Relaxed crystal structures

V5Si3 (P63/mcm), no spin, relaxed in r2SCAN:
{"group": "P6_3/mcm", "cell": {"a": 7.084, "c": 4.792}, "sites": [["V", "4d", "1/3", "2/3", 0], ["V", "6g", 0.2451, 0, 0.25], ["Si", "6g", 0.6043, 0, 0.25]]}

V5Si3 (C2/m), no spin, relaxed in r2SCAN:
{"group": "C2/m", "cell": {"a": 7.009, "b": 12.372, "c": 4.798, "beta": 91.98}, "sites": [["V", "4g", 0, 0.3362, 0], ["V", "4h", 0, 0.332, 0.5], ["V", "4i", 0.227, 0, 0.2145], ["V", "8j", 0.8781, 0.1229, 0.2638], ["Si", "4i", 0.6018, 0, 0.2665], ["Si", "8j", 0.698, 0.3013, 0.2433]]}

V5Si3 (P63/mcm), relaxed in PBEsol:
{"group": "P6_3/mcm", "cell": {"a": 7.051, "c": 4.779}, "sites": [["V", "4d", "1/3", "2/3", 0], ["V", "6g", 0.2447, 0, 0.25], ["Si", "6g", 0.6045, 0, 0.25]]}

V5Si3 (Pnma), relaxed in r2SCAN:
{"group": "Pnma", "cell": {"a": 9.087, "b": 7.374, "c": 6.335}, "sites": [["V", "8d", 0.0517, 0.0575, 0.1979], ["V", "4c", 0.2234, 0.25, 0.8251], ["V", "4c", 0.2803, 0.25, 0.3162], ["V", "4c", -0.0012, 0.25, 0.5193], ["Si", "8d", 0.3202, 0.0025, 0.061], ["Si", "4c", 0.4623, 0.25, 0.5915]]}

V5Si3 (C2/m), relaxed in r2SCAN:
{"group": "C2/m", "cell": {"a": 7.03, "b": 12.383, "c": 4.804, "beta": 91.8}, "sites": [["V", "4g", 0, 0.164, 0], ["V", "4h", 0, 0.1677, 0.5], ["V", "4i", 0.2689, 0, 0.7837], ["V", "8j", 0.122, 0.3764, 0.7377], ["Si", "4i", 0.1036, 0, 0.2662], ["Si", "8j", 0.198, 0.3013, 0.2434]]}
